Relaxed structures from a DFT study of gaseous TeHEt; name: ethylhydridotellurium

They can include metastable forms and fragments. An ion may have rearranged or come apart. Learned potentials proposed many of the starting structures.

The neutral form of TeHEt (2 C, 6 H and 1 Te atoms, singlet), relaxed in ωB97X-D3(BJ):
9
pbc="F F F"
Te -2.061 0.122 -0.64
H -1.669 -1.336 -1.311
C 0.699 -0.278 0.666
C -0.022 0.661 -0.29
H 0.194 -0.316 1.633
H 0.73 -1.295 0.267
H 1.73 0.053 0.827
H 0.472 0.714 -1.26
H -0.073 1.676 0.109

The cation of TeHEt (2 C, 6 H and 1 Te atoms, charge +1, doublet), relaxed in ωB97X-D3(BJ):
9
pbc="F F F"
Te 0.907 -1.795 0.712
H 0.141 -1.276 2.085
C -0.001 0.976 -0.111
C -0.163 -0.473 -0.56
H -0.55 1.61 -0.812
H -0.415 1.142 0.885
H 1.042 1.296 -0.122
H -1.199 -0.817 -0.521
H 0.237 -0.664 -1.556

The anion of TeHEt (2 C, 6 H and 1 Te atoms, charge -1, doublet), relaxed in ωB97X-D3(BJ):
9
pbc="F F F"
Te 0.489 -3.107 0.969
H 1.144 -2.398 -0.382
C 0.236 0.973 0.282
C -0.906 0.536 -0.564
H 1.116 1.23 -0.328
H -0.007 1.87 0.867
H 0.535 0.168 0.958
H -1.439 1.243 -1.192
H -1.167 -0.515 -0.611
